Relaxed structures: In0.375Ga0.625As/In0.8125Ga0.1875As0.6875P0.3125 on InP(001)

Each layer is strained to the substrate's lattice, and an alloy is one quasirandom cell.

A superlattice of the two layers (As42Ga20In28P6), relaxed in r2SCAN:
96
Lattice="8.3226 0 0 0 8.3226 0 0 0 35.2377" pbc="T T T"
Ga 4.177 4.216 0.677
Ga 8.31 4.221 0.668
Ga 4.17 8.262 0.676
In 8.321 8.276 0.662
As 2.083 4.279 2.013
As 6.242 4.254 2.045
As 2.189 8.207 2.12
As 6.139 8.225 2.136
In 2.123 2.116 3.515
In 6.203 2.11 3.549
Ga 2.118 6.204 3.544
Ga 6.208 6.206 3.543
As 0.002 6.238 4.86
As 0.011 2.073 5.021
As 4.162 6.136 4.981
As 4.153 2.186 5.145
In 0.003 4.197 6.511
Ga 4.16 4.198 6.524
In 0.003 8.276 6.517
In 4.159 8.284 6.523
As 2.183 4.179 7.99
As 6.141 4.178 7.987
As 2.08 8.317 8.101
As 6.244 8.317 8.097
Ga 2.114 2.117 9.401
Ga 6.209 2.117 9.399
Ga 2.112 6.216 9.39
Ga 6.21 6.215 9.389
As 0 2.185 10.726
As 0.001 6.148 10.679
As 4.162 2.078 10.827
As 4.16 6.244 10.777
Ga 0.002 4.197 12.146
Ga 4.159 4.193 12.155
Ga 4.162 8.287 12.18
In 8.321 8.3 12.18
As 2.082 4.237 13.512
As 6.239 4.246 13.498
As 2.19 8.239 13.636
As 6.131 8.233 13.639
In 6.195 2.13 15.043
Ga 2.115 6.194 15.005
Ga 6.204 6.186 15.012
In 2.129 2.119 15.069
As 0.002 6.217 16.315
As 4.154 6.111 16.446
As 8.309 2.091 16.538
As 4.178 2.205 16.68
In 0.021 4.223 18.025
In 4.178 8.257 17.98
In 8.297 8.251 17.965
Ga 4.137 4.227 18.063
P 2.173 4.188 19.422
As 6.155 4.279 19.517
As 2.072 8.316 19.492
As 6.241 8.208 19.573
In 2.101 2.148 20.97
In 6.23 2.09 20.999
In 2.099 6.193 20.98
Ga 6.224 6.236 21.017
As 8.236 6.237 22.429
As 0.004 2.078 22.549
As 4.247 6.251 22.471
As 4.163 2.071 22.578
In 4.202 4.198 24.072
In 8.28 4.203 24.051
In 0.003 8.272 24.096
In 4.149 8.283 24.116
As 2.072 4.175 25.561
P 2.077 8.299 25.591
As 6.25 4.268 25.681
As 6.235 8.207 25.707
In 2.061 2.05 27.08
In 6.267 2.095 27.122
In 2.092 6.261 27.113
Ga 6.229 6.215 27.173
P 4.245 6.155 28.547
P 8.232 6.241 28.477
P 0.006 2.078 28.581
As 4.162 2.173 28.655
In 0.013 4.192 30.001
Ga 4.152 4.244 30.002
In 4.202 8.252 30.023
In 8.275 8.289 29.99
P 2.194 4.192 31.362
As 6.137 4.255 31.482
As 2.069 8.321 31.501
As 6.248 8.231 31.638
In 2.133 2.177 32.948
In 6.204 2.129 33.034
In 2.11 6.171 32.951
Ga 6.211 6.195 33
As 8.239 6.127 34.381
As 0.028 2.204 34.52
As 4.242 6.231 34.48
As 4.144 2.086 34.641
